Relaxed point defects in Hf12TiN7 (R-3)

Each is one defect in a periodic cell, named by the atoms that it adds and removes. Nearby atoms may have rearranged, and its site needn't be the most stable one. Unless it was free, the lattice is the bulk crystal's, which may come from another functional.

One interstitial N atom (Hf48N29Ti4), relaxed in r2SCAN with the lattice free:
81
Lattice="5.741 9.8947 0.0263 5.7333 -9.8903 -0.0094 -0.005 26.3612 -10.3934" pbc="T T T"
Ti 5.723 16.491 -10.4
Hf 2.216 28.674 -10.358
Hf 8.41 27.138 -10.334
Hf 5.342 27.953 -10.339
Hf 7.454 30.2 -10.342
Hf 4.449 30.899 -10.349
Hf 6.631 33.251 -10.329
N 5.327 14.747 -9.128
N 7.463 17.001 -9.113
N 4.442 17.713 -9.129
N 5.731 23.091 -9.089
N 7.04 28.45 -9.045
N 4.024 29.189 -9.038
N 6.177 31.416 -9.044
Hf 4.902 12.933 -7.833
Hf 7.065 15.301 -7.807
Hf 4.037 15.96 -7.816
Hf 9.277 17.523 -7.802
Hf 6.125 18.242 -7.842
Hf 3.083 19.012 -7.826
Ti 0.01 19.797 -7.8
Hf 2.232 22.011 -7.767
Hf 7.448 23.636 -7.758
Hf 8.415 20.578 -7.747
Hf 5.358 21.355 -7.748
Hf 4.439 24.333 -7.731
Hf 6.632 26.665 -7.748
N 5.316 8.167 -6.513
N 7.469 10.401 -6.52
N 4.453 11.149 -6.534
N 8.832 15.729 -6.482
N 5.764 16.492 -6.493
N 7.054 21.877 -6.451
N 4.021 22.606 -6.449
N 6.146 24.844 -6.429
Hf 4.837 6.329 -5.257
Hf 7.045 8.698 -5.219
Hf 4.051 9.423 -5.221
Hf 9.293 10.924 -5.224
Hf 6.147 11.642 -5.222
Hf 3.08 12.447 -5.233
Ti 0.031 13.17 -5.197
Hf 8.434 13.99 -5.163
Hf 2.221 15.474 -5.163
Hf 7.463 16.99 -5.171
Hf 4.445 17.706 -5.161
Hf 6.629 20.053 -5.156
Hf 5.334 14.769 -5.139
N 5.326 1.574 -3.936
N 7.459 3.824 -3.929
N 4.442 4.542 -3.942
N 5.75 9.906 -3.884
N 7.052 15.265 -3.864
N 4.022 16.004 -3.85
N 6.189 18.241 -3.859
Hf 4.897 -0.254 -2.654
Ti 5.729 -3.271 -2.606
Hf 7.053 2.104 -2.632
Hf 4.046 2.784 -2.608
Hf 9.275 4.353 -2.622
Hf 6.135 5.049 -2.626
Hf 3.072 5.827 -2.593
Hf 8.417 7.393 -2.56
Hf 2.231 8.856 -2.574
Hf 7.446 10.453 -2.558
Hf 4.444 11.124 -2.55
Hf 5.354 8.18 -2.538
Hf 6.611 13.481 -2.54
N 5.308 -5.007 -1.328
N 7.454 -2.772 -1.327
N 4.449 -2.037 -1.338
N 5.769 3.316 -1.286
N 7.044 8.695 -1.254
N 4.024 9.406 -1.255
N 6.168 11.652 -1.243
Hf 3.078 -0.717 -0.076
Hf 4.864 -6.836 -0.044
Hf 7.04 -4.482 -0.029
Hf 4.036 -3.776 -0.027
Hf 9.278 -2.252 -0.015
Hf 6.137 -1.531 -0.021
